Relaxed structures: Im-3m Mo(110) on Pbcn FeAl3Si2(110)

12 cells of Mo(110) on 1 of FeAl3Si2(110), with [1-10] along [1-10]; the film is strained by −0.7% and −4.5% in the plane and +2.1% along its normal. The learned potential PET-MAD placed the film on the substrate, for up to three pairs of terminations. DFT then relaxed up to 6 Å on each side of the interface, with the rest of the substrate held and the rest of the film rigid, and the same atoms of each slab alone.

The slab of Pbcn FeAl3Si2(110) alone (36 Al, 12 Fe and 24 Si atoms), relaxed in r2SCAN+rVV10:
72
Lattice="8.5032 0 0 0 9.3819 0 0 0 25.6" pbc="T T F"
Al 2.096 6.083 7.025
Al 6.35 8.009 7.046
Si 6.357 1.518 7.411
Si 2.105 3.166 7.408
Al 0.033 0.019 7.603
Al 4.275 4.673 7.607
Al 8.431 4.706 7.645
Al 4.173 9.37 7.639
Fe 4.192 7.021 7.916
Fe 8.445 7.054 7.917
Fe 4.263 2.338 8.031
Fe 0.015 2.356 8.032
Si 6.313 6.098 8.544
Si 2.064 7.972 8.551
Al 2.126 1.182 8.86
Al 6.377 3.51 8.854
Al 3.277 5.915 9.902
Si 0.662 6.174 9.923
Si 4.915 7.907 9.924
Al 7.525 8.165 9.903
Al 5.207 1.233 9.969
Si 7.801 1.49 10.02
Si 3.551 3.21 10.022
Al 0.961 3.463 9.97
Al 6.354 6.001 11.104
Al 2.103 8.075 11.112
Si 2.149 1.498 11.396
Si 6.401 3.19 11.395
Fe 4.2 7.036 12.044
Fe 8.451 7.036 12.044
Al 4.249 0 12.092
Al 8.5 0 12.092
Fe 0.046 2.345 12.141
Fe 4.297 2.345 12.141
Al 4.249 4.691 12.092
Al 8.5 4.691 12.092
Si 2.087 6.14 12.792
Si 6.339 7.933 12.792
Al 6.404 1.281 13.056
Al 2.152 3.41 13.056
Al 7.54 5.939 14.214
Si 4.924 6.146 14.191
Si 0.672 7.929 14.192
Al 3.288 8.135 14.214
Al 0.957 1.239 14.281
Si 3.588 1.47 14.273
Si 7.84 3.221 14.273
Al 5.209 3.453 14.281
Al 2.117 5.947 15.344
Al 6.369 8.127 15.345
Si 6.421 1.439 15.627
Si 2.169 3.252 15.627
Fe 4.215 7.045 16.287
Fe 8.466 7.029 16.287
Fe 0.061 2.342 16.373
Fe 4.313 2.35 16.373
Al 8.454 0.007 16.5
Al 0.07 4.699 16.468
Al 4.203 4.685 16.5
Al 4.322 9.375 16.469
Si 6.339 6.201 17.012
Si 2.088 7.873 17.012
Al 2.179 1.358 17.28
Al 6.431 3.334 17.279
Al 5.167 1.328 18.624
Al 0.915 3.365 18.623
Al 3.351 6.091 18.595
Si 0.777 6.188 18.561
Si 5.029 7.885 18.561
Al 7.603 7.983 18.596
Si 7.813 1.43 18.654
Si 3.561 3.262 18.654

The strained slab of Im-3m Mo(110) alone (72 Mo atoms), relaxed in r2SCAN+rVV10:
72
Lattice="8.5032 0 0 0 9.3819 0 0 0 25.6" pbc="T T F"
Mo 3.834 0.847 7.2
Mo 8.086 0.847 7.199
Mo 1.71 2.41 7.199
Mo 5.962 2.411 7.199
Mo 3.834 3.974 7.199
Mo 8.085 3.974 7.199
Mo 1.71 5.538 7.199
Mo 5.963 5.537 7.199
Mo 3.834 7.101 7.199
Mo 8.085 7.101 7.199
Mo 1.71 8.665 7.2
Mo 5.962 8.664 7.2
Mo 1.71 0.852 9.406
Mo 5.962 0.852 9.406
Mo 3.836 2.416 9.405
Mo 8.088 2.416 9.406
Mo 1.71 3.979 9.406
Mo 5.962 3.98 9.406
Mo 3.836 5.543 9.405
Mo 8.088 5.543 9.406
Mo 1.71 7.106 9.406
Mo 5.962 7.107 9.406
Mo 3.837 8.671 9.406
Mo 8.088 8.67 9.406
Mo 3.836 0.854 11.671
Mo 8.088 0.854 11.671
Mo 1.71 2.418 11.671
Mo 5.961 2.419 11.671
Mo 3.836 3.982 11.671
Mo 8.087 3.981 11.671
Mo 1.71 5.545 11.671
Mo 5.962 5.546 11.671
Mo 3.835 7.109 11.671
Mo 8.087 7.109 11.671
Mo 1.71 8.673 11.671
Mo 5.962 8.673 11.672
Mo 1.71 0.856 13.93
Mo 5.962 0.856 13.93
Mo 3.836 2.42 13.93
Mo 8.087 2.42 13.93
Mo 1.71 3.984 13.93
Mo 5.962 3.984 13.93
Mo 3.836 5.547 13.93
Mo 8.087 5.547 13.93
Mo 1.71 7.111 13.93
Mo 5.962 7.111 13.93
Mo 3.836 8.675 13.93
Mo 8.087 8.675 13.93
Mo 3.836 0.853 16.195
Mo 8.088 0.853 16.195
Mo 1.71 2.417 16.195
Mo 5.962 2.417 16.195
Mo 3.836 3.98 16.195
Mo 8.088 3.98 16.195
Mo 1.71 5.544 16.195
Mo 5.962 5.544 16.195
Mo 3.836 7.108 16.195
Mo 8.088 7.108 16.195
Mo 1.71 8.671 16.195
Mo 5.962 8.671 16.195
Mo 1.709 0.854 18.401
Mo 5.961 0.854 18.401
Mo 3.835 2.418 18.401
Mo 8.087 2.418 18.401
Mo 1.709 3.982 18.401
Mo 5.961 3.982 18.401
Mo 3.835 5.545 18.401
Mo 8.087 5.545 18.401
Mo 1.709 7.109 18.401
Mo 5.961 7.109 18.401
Mo 3.835 8.673 18.401
Mo 8.087 8.673 18.401

The interface (36 Al, 12 Fe, 72 Mo and 24 Si atoms), relaxed in r2SCAN+rVV10:
144
Lattice="8.5032 0 0 0 9.3819 0 0 0 38.4" pbc="T T F"
Si 0.722 6.118 6.944
Si 4.969 7.956 6.941
Al 5.157 1.399 7.005
Si 7.695 1.514 7.018
Si 3.442 3.182 7.017
Al 0.906 3.298 7.006
Al 3.348 6.022 6.963
Al 7.594 8.05 6.965
Al 6.314 6.05 8.222
Al 2.065 8.019 8.223
Si 2.153 1.508 8.496
Si 6.404 3.183 8.501
Al 8.448 0.022 9.085
Al 0.013 4.706 9.068
Al 4.19 4.669 9.088
Al 4.269 9.364 9.065
Fe 4.279 2.341 9.25
Fe 4.192 7.031 9.17
Fe 8.445 7.041 9.168
Fe 0.027 2.348 9.253
Si 2.069 6.136 9.891
Si 6.325 7.935 9.889
Al 6.377 1.257 10.174
Al 2.123 3.434 10.172
Al 0.966 1.265 11.305
Si 3.553 1.467 11.322
Si 7.805 3.229 11.324
Al 5.22 3.432 11.303
Al 7.524 5.954 11.253
Si 4.931 6.157 11.255
Si 0.679 7.921 11.255
Al 3.269 8.122 11.254
Al 2.095 5.972 12.454
Al 6.346 8.101 12.454
Si 6.411 1.449 12.717
Si 2.16 3.242 12.717
Al 4.244 0.005 13.438
Al 8.495 4.687 13.44
Fe 4.201 7.036 13.368
Fe 8.453 7.036 13.368
Al 0.001 0.011 13.464
Fe 4.317 2.342 13.525
Fe 0.065 2.351 13.525
Al 4.254 4.68 13.463
Si 6.328 6.176 14.04
Si 2.076 7.899 14.038
Al 2.179 1.35 14.455
Al 6.431 3.341 14.458
Si 0.638 6.191 15.501
Si 4.89 7.88 15.5
Al 3.237 5.875 15.589
Al 7.489 8.196 15.591
Al 5.204 1.198 15.687
Si 7.889 1.443 15.713
Si 3.638 3.247 15.713
Al 0.953 3.491 15.687
Al 6.445 5.791 16.438
Al 2.192 8.274 16.436
Si 2.219 1.468 17.095
Si 6.471 3.219 17.105
Fe 8.3 7.002 17.521
Fe 4.049 7.068 17.517
Fe 0.14 2.325 17.825
Fe 4.391 2.36 17.824
Al 8.356 4.729 18.005
Al 4.098 9.341 18.003
Al 6.573 0.924 18.117
Al 2.321 3.755 18.12
Al 4.728 4.901 18.11
Al 0.484 9.168 18.111
Si 1.948 6.49 18.161
Si 6.194 7.576 18.159
Mo 2.717 2.233 20.218
Mo 6.969 2.442 20.218
Mo 6.946 5.542 20.199
Mo 0.557 7.039 20.237
Mo 4.808 7.017 20.237
Mo 2.696 8.513 20.199
Mo 4.862 0.818 20.336
Mo 0.608 3.857 20.337
Mo 2.72 5.417 20.268
Mo 6.974 8.638 20.266
Mo 0.563 0.867 20.364
Mo 4.814 3.81 20.36
Mo 2.701 0.769 22.522
Mo 6.958 0.786 22.543
Mo 0.577 2.348 22.543
Mo 4.83 2.326 22.542
Mo 2.707 3.889 22.542
Mo 6.952 3.905 22.521
Mo 0.581 5.478 22.53
Mo 4.837 5.471 22.528
Mo 2.706 7.034 22.503
Mo 6.957 7.022 22.503
Mo 0.586 8.584 22.528
Mo 4.832 8.578 22.529
Mo 0.578 0.773 24.8
Mo 4.828 0.775 24.799
Mo 2.705 2.329 24.798
Mo 6.956 2.342 24.798
Mo 0.576 3.902 24.799
Mo 4.83 3.904 24.8
Mo 2.704 5.465 24.796
Mo 6.952 5.467 24.793
Mo 0.576 7.027 24.783
Mo 4.827 7.032 24.783
Mo 2.7 8.586 24.793
Mo 6.955 8.588 24.796
Mo 2.704 0.773 27.06
Mo 6.956 0.773 27.06
Mo 0.578 2.337 27.06
Mo 4.83 2.337 27.06
Mo 2.704 3.901 27.06
Mo 6.956 3.901 27.06
Mo 0.578 5.464 27.06
Mo 4.83 5.464 27.06
Mo 2.704 7.028 27.06
Mo 6.956 7.028 27.06
Mo 0.578 8.592 27.06
Mo 4.83 8.592 27.06
Mo 0.579 0.77 29.326
Mo 4.83 0.77 29.326
Mo 2.704 2.334 29.326
Mo 6.956 2.334 29.326
Mo 0.579 3.897 29.326
Mo 4.83 3.897 29.326
Mo 2.704 5.461 29.326
Mo 6.956 5.461 29.326
Mo 0.579 7.025 29.326
Mo 4.83 7.025 29.326
Mo 2.704 8.588 29.326
Mo 6.956 8.588 29.326
Mo 2.703 0.772 31.531
Mo 6.955 0.772 31.531
Mo 0.578 2.335 31.531
Mo 4.829 2.335 31.531
Mo 2.703 3.899 31.531
Mo 6.955 3.899 31.531
Mo 0.578 5.463 31.531
Mo 4.829 5.463 31.531
Mo 2.703 7.026 31.531
Mo 6.955 7.026 31.531
Mo 0.578 8.59 31.531
Mo 4.829 8.59 31.531

The slab of Pbcn FeAl3Si2(110) alone (36 Al, 12 Fe and 24 Si atoms), relaxed in r2SCAN+rVV10:
72
Lattice="8.5032 0 0 0 9.3819 0 0 0 25.6" pbc="T T F"
Al 3.348 6.022 7.047
Si 0.722 6.118 7.027
Si 4.969 7.956 7.024
Al 7.594 8.05 7.048
Al 5.157 1.399 7.088
Si 7.695 1.514 7.102
Si 3.442 3.182 7.1
Al 0.906 3.298 7.089
Al 6.314 6.05 8.305
Al 2.065 8.019 8.306
Si 2.153 1.508 8.58
Si 6.404 3.183 8.584
Al 4.269 9.364 9.148
Al 8.448 0.022 9.168
Al 0.013 4.706 9.151
Al 4.19 4.669 9.172
Fe 0.027 2.348 9.336
Fe 4.279 2.341 9.333
Fe 4.192 7.031 9.253
Fe 8.445 7.041 9.252
Si 2.069 6.136 9.974
Si 6.325 7.935 9.972
Al 6.377 1.257 10.257
Al 2.123 3.434 10.255
Al 7.524 5.954 11.337
Si 4.931 6.157 11.339
Si 0.679 7.921 11.339
Al 3.269 8.122 11.338
Al 0.966 1.265 11.388
Si 3.553 1.467 11.405
Si 7.805 3.229 11.407
Al 5.22 3.432 11.387
Al 2.095 5.972 12.537
Al 6.346 8.101 12.537
Si 6.411 1.449 12.8
Si 2.16 3.242 12.8
Al 0.011 0.007 13.523
Al 0 4.695 13.529
Al 4.261 4.684 13.523
Fe 4.201 7.036 13.451
Fe 8.453 7.036 13.451
Al 4.25 9.379 13.527
Fe 4.309 2.337 13.569
Fe 0.058 2.355 13.569
Si 6.34 6.187 14.215
Si 2.088 7.885 14.219
Al 2.155 1.321 14.507
Al 6.406 3.371 14.501
Si 0.693 6.234 15.6
Si 4.944 7.84 15.598
Al 5.242 1.212 15.748
Si 7.831 1.518 15.728
Si 3.58 3.178 15.729
Al 3.264 5.911 15.666
Al 7.514 8.161 15.664
Al 0.991 3.482 15.751
Al 6.376 5.851 16.789
Al 2.124 8.217 16.803
Si 2.2 1.416 17.135
Si 6.452 3.273 17.126
Fe 4.227 7.003 17.613
Fe 8.474 7.069 17.613
Fe 4.329 2.309 17.748
Fe 0.074 2.386 17.749
Al 0.016 0.029 18.064
Al 0.031 4.73 18.121
Al 4.277 4.665 18.069
Al 4.292 9.345 18.116
Si 2.139 6.33 18.371
Si 6.387 7.718 18.374
Al 2.155 3.229 18.74
Al 6.409 1.487 18.757
